Crystal record: TiV2W (Immm)

This crystal was built from TiV2Cr (Immm; itself a constructed crystal) by replacing Cr by W.

Method
r2SCAN: meta-GGA DFT (our DFT code), gave the structure
HSE06: hybrid DFT (our DFT code), relaxed for itself
PBEsol: plane-wave DFT (our DFT code), relaxed for itself
MACE-MPA-0: machine-learned potential, relaxed for itself

Computing times, on virtual CPUs of a shared AMD EPYC server
Method | k-points | One run
r2SCAN (our DFT code) | 14×14×14 | 1.9 min on 1 CPU
r2SCAN (GPAW) | 14×14×14 | not given
PBEsol (our DFT code) | 14×14×14 | 63 s on 1 CPU
r2SCAN+rVV10 (our DFT code) | 14×14×14 | 59 s on 1 CPU
HSE06 (our DFT code) | 11×11×11 | 39 s on 8 CPUs
MACE-MPA-0 | n/a | under 1 s on 1 CPU
One run is the wall time to compute the 4-atom cell from scratch, at fixed geometry with those k-points, plus any analysis of its bands, orbitals and charges, which differs between methods.

The Fermi velocity is from interpolated bands, which at times puts it 10 to 20% too low. HSE06 tends to make a metal's bands too wide and its moments too large, so a GGA is often nearer to measurement. The density of states is a broadened average over interpolated bands, and can be 20% or more from the value at the Fermi level itself.

Structure
The crystal is orthorhombic, Immm (No. 71), with a = 3.097 Å, b = 4.429 Å, c = 8.632 Å. Its sites are Ti 2a (0, 0, 0); V 4j (0, 1/2, 0.238); W 2c (0, 0, 1/2).

Properties
Formation energy (eV/atom): r2SCAN gives 0.019, HSE06 gives 0.043, PBEsol gives 0.008, MACE-MPA-0 gives −0.005
Volume per atom (Å³): r2SCAN gives 14.80, HSE06 gives 14.67, PBEsol gives 14.45, MACE-MPA-0 gives 14.92
Bulk modulus (GPa): r2SCAN gives 189, PBEsol gives 193, MACE-MPA-0 gives 176
Density of states at E_F (states/eV per atom): r2SCAN gives 1.28, HSE06 gives 0.96, PBEsol gives 1.35
Shear modulus (GPa): r2SCAN gives 68, PBEsol gives 69, MACE-MPA-0 gives 50
Debye temperature from elasticity (K): r2SCAN gives 366, PBEsol gives 367, MACE-MPA-0 gives 317
Highest phonon at Γ (cm⁻¹): HSE06 gives 283, PBEsol gives 289, MACE-MPA-0 gives 282
Mean Fermi velocity (10⁵ m/s): r2SCAN gives 3.2, HSE06 gives 4.0, PBEsol gives 3.2

It has no band gap in r2SCAN. It has none in HSE06 either.

Stability
At 0 K, PBEsol finds no imaginary vibration at the zone centre.